Relaxed structures from a DFT study of these cases:
- the reaction In* + pyridine(g) → In(py)* (py = pyridine) at a top In atom (originally bonded to 3 O and 3 F) on fluorinated bixbyite In2O3(111), with 3.4 F per nm²
- the reaction In(py)* + 3 F* → In vacancy + InF3(py)(g) (py = pyridine) at a top In atom (originally bonded to 3 O and 3 F) on fluorinated bixbyite In2O3(111), with 3.4 F per nm²
- the reaction In* + 3 F* → In vacancy + InF3(g) at a top In atom (originally bonded to 3 O and 3 F) on fluorinated bixbyite In2O3(111), with 3.4 F per nm²
- the reaction In* + 3 F* + pyridine(g) → In vacancy + InF3(py)(g) (py = pyridine) at a top In atom (originally bonded to 3 O and 3 F) on fluorinated bixbyite In2O3(111), with 3.4 F per nm²
- a top In atom (originally bonded to 3 O and 3 F) carrying 1 py (py = pyridine) on fluorinated bixbyite In2O3(111), with 3.4 F per nm²

They can include metastable forms and reference structures, such as a clean host or a free molecule. Learned potentials proposed many of the starting structures, and made any amorphous part.

A slab (C5F12H5In48NO66), relaxed in r2SCAN+rVV10 with the first 43 atoms held:
137
Lattice="14.3236 0 0 -7.1618 12.4046 0 0 0 27.5" pbc="T T F"
F 4.151 0.143 6.001
F 12.12 3.526 6
F 5.206 8.733 6
F -0.077 6.39 6.285
F 1.662 9.144 6.285
F -1.592 9.274 6.285
O 3.451 6.006 6.653
O -3.689 6.41 6.653
O 0.23 12.391 6.653
O 8.844 3.03 6.839
O 5.36 3.228 6.839
O 7.274 6.145 6.839
O 10.521 0.148 6.889
O 2.026 3.216 6.889
O 8.93 9.039 6.889
In -1.907 5.341 7.19
In 3.485 8.084 7.189
In -1.586 11.382 7.19
In 3.672 1.929 7.34
In 7.034 1.99 7.258
In 10.812 2.217 7.339
In 9.079 5.097 7.258
In 5.366 5.315 7.258
In 6.993 8.256 7.339
In -0.003 8.269 7.433
In 1.715 5.209 7.535
In -3.512 8.311 7.535
In 1.789 11.287 7.535
In 0.351 2.24 7.654
In -5.401 10.977 7.653
In 5.042 11.591 7.654
O 1.878 0.639 7.798
O 12.827 1.309 7.797
O 6.772 10.455 7.797
O -0.246 4.362 8.107
O 3.502 10.012 8.106
O -3.265 10.432 8.107
O 5.278 0.785 8.201
O 11.001 4.179 8.202
O 5.2 7.438 8.201
O -1.668 7.31 8.318
O 1.661 7.307 8.317
O -0.001 10.191 8.318
O 7.307 2.247 9.326
O 5.45 4.947 9.327
O 8.718 5.206 9.327
O 7.447 8.235 9.55
O 10.569 1.834 9.551
O 3.462 2.33 9.552
O 1.943 4.877 9.695
O -3.914 8.283 9.697
O 1.965 11.649 9.698
O 0.291 2.017 9.844
O -5.563 11.142 9.843
O 5.266 11.649 9.844
In 2.029 0.865 10.205
In 5.404 1.287 10.209
In 12.555 1.329 10.207
In 10.501 4.038 10.21
In 5.571 7.074 10.209
In 6.893 10.207 10.206
In -0.006 4.151 10.294
In -3.574 10.331 10.298
In 3.571 10.33 10.299
In 7.158 4.133 10.366
In 8.751 1.205 10.45
In 3.825 4.218 10.453
In 1.784 6.921 10.463
In 8.899 6.977 10.452
In -2.064 7.4 10.462
In 0.275 10.489 10.462
O -0.295 6.269 10.761
O 1.887 9.021 10.769
O -1.594 9.531 10.766
O -1.926 3.368 10.949
O 5.2 9.05 10.944
O -3.288 12.387 10.948
O 6.859 0.041 11.12
O 10.852 5.921 11.119
O 3.766 6.433 11.123
O 5.601 3.038 11.38
O 8.884 3.329 11.377
O 6.991 6.028 11.378
O 1.605 0.937 12.409
O 12.705 0.925 12.4
O 0.29 4.003 12.433
O 7.171 10.53 12.391
O 9.095 0.85 12.453
O 3.352 4.085 12.459
O 9.032 7.45 12.455
O -3.855 10.163 12.451
O 3.576 10.659 12.457
O 1.497 6.98 12.817
O -1.867 7.621 12.812
O 0.371 10.212 12.822
In -0.346 6.042 12.946
In 2.107 9.087 12.953
In -1.762 9.684 12.95
In -1.699 3.071 13.109
In 5.36 9.394 13.103
In -3.666 12.331 13.099
In 7.315 0.008 13.312
In 3.512 6.06 13.314
In 10.654 6.329 13.313
In 10.817 0.177 13.391
In 1.889 2.961 13.401
In 8.764 9.271 13.412
In 8.95 2.952 13.457
In 5.233 3.162 13.458
In 7.283 6.27 13.457
In 7.157 12.393 13.462
O -2.007 5.059 13.755
O 3.788 8.138 13.757
O -1.786 11.615 13.757
O 7.044 2.109 13.886
O 8.964 5.043 13.883
O 5.465 5.232 13.885
O 3.654 1.845 14.018
O 10.877 2.25 13.997
O 6.93 8.287 13.998
F -0.008 2.254 14.319
F -5.292 11.27 14.331
F 5.301 11.322 14.319
F 2.199 4.767 14.637
F -4.126 8.112 14.632
F 1.957 11.925 14.639
H 2.083 0.829 15.622
N 0.113 0.204 15.827
C 1.255 0.716 16.312
H 5.336 12.059 16.255
C 13.402 0.073 16.668
C 1.403 1.108 17.629
C 13.472 0.443 18.002
H 2.35 1.519 17.953
C 0.329 0.971 18.496
H 12.6 0.315 18.628
H 0.411 1.274 19.532

A slab (C5F12H5In48NO66), relaxed in r2SCAN+rVV10 with the first 43 atoms held:
137
Lattice="14.3236 0 0 -7.1618 12.4046 0 0 0 27.5" pbc="T T F"
F 4.151 0.143 6.001
F 12.12 3.526 6
F 5.206 8.733 6
F -0.077 6.39 6.285
F 1.662 9.144 6.285
F -1.592 9.274 6.285
O 3.451 6.006 6.653
O -3.689 6.41 6.653
O 0.23 12.391 6.653
O 8.844 3.03 6.839
O 5.36 3.228 6.839
O 7.274 6.145 6.839
O 10.521 0.148 6.889
O 2.026 3.216 6.889
O 8.93 9.039 6.889
In -1.907 5.341 7.19
In 3.485 8.084 7.189
In -1.586 11.382 7.19
In 3.672 1.929 7.34
In 7.034 1.99 7.258
In 10.812 2.217 7.339
In 9.079 5.097 7.258
In 5.366 5.315 7.258
In 6.993 8.256 7.339
In -0.003 8.269 7.433
In 1.715 5.209 7.535
In -3.512 8.311 7.535
In 1.789 11.287 7.535
In 0.351 2.24 7.654
In -5.401 10.977 7.653
In 5.042 11.591 7.654
O 1.878 0.639 7.798
O 12.827 1.309 7.797
O 6.772 10.455 7.797
O -0.246 4.362 8.107
O 3.502 10.012 8.106
O -3.265 10.432 8.107
O 5.278 0.785 8.201
O 11.001 4.179 8.202
O 5.2 7.438 8.201
O -1.668 7.31 8.318
O 1.661 7.307 8.317
O -0.001 10.191 8.318
O 7.299 2.25 9.33
O 5.435 4.951 9.333
O 8.718 5.209 9.325
O 3.479 2.348 9.533
O 10.573 1.836 9.552
O 7.444 8.249 9.559
O 1.943 4.876 9.696
O -3.917 8.285 9.697
O 1.959 11.656 9.697
O -5.559 11.13 9.84
O 5.268 11.639 9.833
O 0.311 2.002 9.85
In 2.067 0.851 10.063
In 5.41 1.298 10.21
In 12.553 1.318 10.237
In 10.526 4.027 10.225
In 5.566 7.079 10.211
In 6.889 10.22 10.232
In -0.006 4.146 10.307
In -3.567 10.327 10.301
In 3.569 10.333 10.298
In 8.754 1.213 10.45
In 7.155 4.144 10.361
In 3.81 4.226 10.492
In 1.776 6.918 10.466
In 8.895 6.978 10.455
In -2.071 7.396 10.457
In 0.276 10.49 10.463
O -0.303 6.28 10.75
O 1.889 9.017 10.756
O -1.598 9.529 10.769
O -1.903 3.351 10.984
O 5.21 9.056 10.966
O -3.308 12.402 10.953
O 6.842 0.04 11.123
O 10.844 5.923 11.117
O 3.763 6.432 11.135
O 5.574 3.059 11.371
O 8.88 3.338 11.373
O 6.99 6.037 11.38
F 1.56 0.801 12.212
O 12.638 0.846 12.368
O 0.324 4.068 12.431
O 3.547 10.657 12.445
O 9.077 0.863 12.453
O 3.306 4.091 12.513
O 9.029 7.469 12.458
O -3.841 10.17 12.459
O 7.155 10.591 12.462
O 1.487 6.991 12.818
O -1.889 7.614 12.818
O 0.369 10.205 12.795
In -0.366 6.049 12.939
In 2.104 9.085 12.946
In -1.74 9.664 12.957
In 5.338 9.426 13.117
In -3.595 12.293 13.112
In -1.598 3.001 13.192
In 7.316 0.012 13.316
In 3.51 6.08 13.329
In 10.649 6.313 13.312
In 10.79 0.179 13.402
In 5.203 3.167 13.443
In 8.76 9.304 13.398
In 8.955 2.959 13.454
In 7.277 6.288 13.458
In 14.217 0.026 13.623
In 1.821 3.046 13.575
O -2.011 5.037 13.748
O 3.787 8.149 13.77
O -1.75 11.582 13.795
O 3.587 1.814 13.897
O 7.019 2.125 13.864
O 8.952 5.055 13.884
O 5.462 5.24 13.88
O 10.874 2.252 13.995
O 6.927 8.314 14.015
O 0.092 2.04 14.214
F -5.256 11.441 14.261
F 5.168 11.313 14.384
F -4.159 8.166 14.637
F 1.895 11.917 14.627
F 2.235 4.844 14.733
H 6.938 9.982 15.727
N 7.15 12.036 15.957
H 0.2 1.627 16.357
C 7.114 10.786 16.438
C 0.185 0.643 16.809
C 7.285 10.501 17.78
H 7.255 9.472 18.114
C 0.355 0.44 18.17
C 7.49 11.55 18.665
H 0.509 1.291 18.82
H 7.627 11.36 19.722

A slab (C5F12H5In48NO66), relaxed in r2SCAN+rVV10 with the first 43 atoms held:
137
Lattice="14.3236 0 0 -7.1618 12.4046 0 0 0 27.5" pbc="T T F"
F 4.151 0.143 6.001
F 12.12 3.526 6
F 5.206 8.733 6
F -0.077 6.39 6.285
F 1.662 9.144 6.285
F -1.592 9.274 6.285
O 3.451 6.006 6.653
O -3.689 6.41 6.653
O 0.23 12.391 6.653
O 8.844 3.03 6.839
O 5.36 3.228 6.839
O 7.274 6.145 6.839
O 10.521 0.148 6.889
O 2.026 3.216 6.889
O 8.93 9.039 6.889
In -1.907 5.341 7.19
In 3.485 8.084 7.189
In -1.586 11.382 7.19
In 3.672 1.929 7.34
In 7.034 1.99 7.258
In 10.812 2.217 7.339
In 9.079 5.097 7.258
In 5.366 5.315 7.258
In 6.993 8.256 7.339
In -0.003 8.269 7.433
In 1.715 5.209 7.535
In -3.512 8.311 7.535
In 1.789 11.287 7.535
In 0.351 2.24 7.654
In -5.401 10.977 7.653
In 5.042 11.591 7.654
O 1.878 0.639 7.798
O 12.827 1.309 7.797
O 6.772 10.455 7.797
O -0.246 4.362 8.107
O 3.502 10.012 8.106
O -3.265 10.432 8.107
O 5.278 0.785 8.201
O 11.001 4.179 8.202
O 5.2 7.438 8.201
O -1.668 7.31 8.318
O 1.661 7.307 8.317
O -0.001 10.191 8.318
O 7.299 2.25 9.33
O 5.435 4.952 9.333
O 8.718 5.209 9.325
O 3.479 2.348 9.533
O 10.573 1.836 9.552
O 7.444 8.249 9.559
O 1.943 4.876 9.696
O -3.917 8.285 9.697
O 1.959 11.656 9.697
O -5.559 11.13 9.84
O 5.268 11.639 9.832
O 0.312 2.002 9.85
In 2.067 0.851 10.063
In 5.409 1.298 10.209
In 12.553 1.318 10.237
In 10.526 4.027 10.225
In 5.566 7.079 10.212
In 6.888 10.22 10.232
In -0.006 4.146 10.307
In -3.567 10.327 10.301
In 3.569 10.333 10.298
In 8.753 1.213 10.449
In 7.155 4.144 10.361
In 3.81 4.226 10.492
In 1.776 6.918 10.466
In 8.895 6.978 10.454
In -2.071 7.396 10.457
In 0.276 10.49 10.463
O -0.303 6.28 10.75
O 1.889 9.017 10.755
O -1.598 9.529 10.769
O -1.904 3.351 10.984
O 5.21 9.056 10.966
O -3.308 12.402 10.953
O 6.842 0.04 11.123
O 10.844 5.922 11.117
O 3.763 6.432 11.136
O 5.574 3.059 11.371
O 8.88 3.338 11.372
O 6.99 6.037 11.379
F 1.56 0.801 12.212
O 12.639 0.846 12.368
O 0.324 4.068 12.431
O 3.545 10.656 12.444
O 9.077 0.863 12.453
O 3.306 4.091 12.514
O 9.03 7.468 12.458
O -3.842 10.171 12.459
O 7.155 10.591 12.463
O 1.487 6.991 12.818
O -1.889 7.614 12.818
O 0.369 10.206 12.795
In -0.366 6.048 12.94
In 2.103 9.085 12.946
In -1.74 9.664 12.957
In 5.338 9.426 13.119
In -3.596 12.293 13.113
In -1.598 3.002 13.192
In 7.316 0.012 13.316
In 3.51 6.08 13.33
In 10.649 6.313 13.312
In 10.79 0.178 13.402
In 5.203 3.167 13.443
In 8.76 9.303 13.398
In 8.955 2.958 13.454
In 7.277 6.287 13.458
In 14.219 0.027 13.623
In 1.821 3.047 13.575
O -2.011 5.037 13.749
O 3.786 8.149 13.771
O -1.75 11.582 13.796
O 3.587 1.814 13.897
O 7.02 2.125 13.865
O 8.952 5.055 13.884
O 5.462 5.24 13.881
O 10.875 2.252 13.995
O 6.927 8.313 14.015
O 0.093 2.042 14.214
F -5.258 11.443 14.263
F 5.165 11.311 14.382
F -4.16 8.166 14.637
F 1.896 11.918 14.627
F 2.232 4.848 14.73
H 6.972 9.983 15.716
N 7.133 12.04 15.955
H 0.125 1.635 16.365
C 7.109 10.788 16.433
C 0.115 0.65 16.815
C 7.238 10.505 17.78
H 7.217 9.475 18.111
C 0.239 0.447 18.181
C 7.385 11.557 18.674
H 0.349 1.3 18.837
H 7.485 11.369 19.735

A slab (C5F12H5In48NO66), relaxed in r2SCAN+rVV10 with the first 43 atoms held:
137
Lattice="14.3236 0 0 -7.1618 12.4046 0 0 0 27.5" pbc="T T F"
F 4.151 0.143 6.001
F 12.12 3.526 6
F 5.206 8.733 6
F -0.077 6.39 6.285
F 1.662 9.144 6.285
F -1.592 9.274 6.285
O 3.451 6.006 6.653
O -3.689 6.41 6.653
O 0.23 12.391 6.653
O 8.844 3.03 6.839
O 5.36 3.228 6.839
O 7.274 6.145 6.839
O 10.521 0.148 6.889
O 2.026 3.216 6.889
O 8.93 9.039 6.889
In -1.907 5.341 7.19
In 3.485 8.084 7.189
In -1.586 11.382 7.19
In 3.672 1.929 7.34
In 7.034 1.99 7.258
In 10.812 2.217 7.339
In 9.079 5.097 7.258
In 5.366 5.315 7.258
In 6.993 8.256 7.339
In -0.003 8.269 7.433
In 1.715 5.209 7.535
In -3.512 8.311 7.535
In 1.789 11.287 7.535
In 0.351 2.24 7.654
In -5.401 10.977 7.653
In 5.042 11.591 7.654
O 1.878 0.639 7.798
O 12.827 1.309 7.797
O 6.772 10.455 7.797
O -0.246 4.362 8.107
O 3.502 10.012 8.106
O -3.265 10.432 8.107
O 5.278 0.785 8.201
O 11.001 4.179 8.202
O 5.2 7.438 8.201
O -1.668 7.31 8.318
O 1.661 7.307 8.317
O -0.001 10.191 8.318
O 7.327 2.244 9.32
O 5.463 4.93 9.313
O 8.711 5.176 9.326
O 3.457 2.34 9.548
O 10.569 1.818 9.581
O 7.443 8.235 9.559
O 1.946 4.878 9.688
O -3.921 8.28 9.696
O 1.971 11.653 9.723
O 0.317 2.045 9.836
O 5.25 11.65 9.85
O -5.56 11.136 9.85
In 12.597 1.353 10.146
In 2.031 0.858 10.204
In 5.369 1.33 10.178
In 10.491 4.013 10.207
In 5.592 7.072 10.202
In 6.886 10.215 10.22
In -0.002 4.194 10.317
In -3.552 10.318 10.329
In 3.552 10.3 10.324
In 7.162 4.115 10.358
In 3.83 4.235 10.441
In 8.896 6.962 10.447
In 8.75 1.193 10.502
In 1.8 6.91 10.459
In -2.092 7.385 10.46
In 0.277 10.496 10.459
O -0.31 6.293 10.778
O 1.871 9.008 10.808
O -1.57 9.54 10.799
O -1.915 3.387 10.924
O -3.279 12.388 10.949
O 6.847 0.112 11.048
O 5.193 9.049 10.953
O 10.79 5.885 11.103
O 3.811 6.417 11.099
O 5.612 3.04 11.388
O 8.882 3.242 11.392
O 6.995 5.998 11.372
O 12.818 0.972 12.308
O 1.615 0.935 12.402
O 3.36 4.074 12.444
O 7.143 10.539 12.411
O 0.292 4.048 12.465
O 8.983 7.436 12.457
O -3.846 10.142 12.472
O 3.567 10.675 12.5
O 9.046 0.757 12.645
O 1.583 6.845 12.676
O -2.04 7.597 12.671
O 0.429 10.428 12.718
In -0.362 6.208 13.02
In 1.921 8.984 13.027
In -1.645 9.597 13.033
In 11.003 0.256 13.132
In -1.634 3.159 13.081
In 5.301 9.392 13.109
In -3.689 12.286 13.093
In 7.079 0.112 13.161
In 3.522 6.061 13.3
In 10.62 6.317 13.302
In 1.888 2.968 13.39
In 7.268 6.28 13.447
In 8.752 9.265 13.403
In 8.949 2.946 13.475
In 5.19 3.191 13.454
In -7.127 12.4 13.481
O -1.993 5.116 13.78
O 3.705 8.162 13.773
O -1.829 11.56 13.794
O 7.007 2.135 13.898
O 10.927 2.262 13.887
O 8.939 5.022 13.883
O 5.456 5.248 13.895
O 3.655 1.822 14.002
O 6.885 8.295 13.988
F -0.001 8.312 14.185
F -0.009 2.214 14.309
F -5.299 11.261 14.341
F 5.297 11.467 14.319
F -4.195 8.074 14.65
F 2.268 4.726 14.658
H 2.119 0.929 15.604
N 0.194 0.186 15.867
C 1.327 0.744 16.322
H 5.482 11.898 16.349
C 6.376 12.354 16.746
C 1.513 1.093 17.646
H 2.446 1.55 17.947
C 13.649 0.266 18.092
C 0.491 0.853 18.554
H 12.822 0.054 18.756
H 0.602 1.123 19.597

A molecule (C5F3H5InN), relaxed in r2SCAN+rVV10:
15
C5F3H5InN
In -2.189 1.482 -0.66
F -2.948 2.198 0.987
F -1.19 2.774 -1.739
F -3.183 -0.009 -1.445
N -0.403 0.273 -0.097
C 0.808 0.846 -0.068
C 1.943 0.123 0.252
C 1.816 -1.228 0.543
C 0.559 -1.817 0.5
C -0.533 -1.033 0.173
H 0.841 1.898 -0.325
H 2.906 0.615 0.266
H 2.688 -1.818 0.796
H 0.421 -2.868 0.712
H -1.536 -1.435 0.103
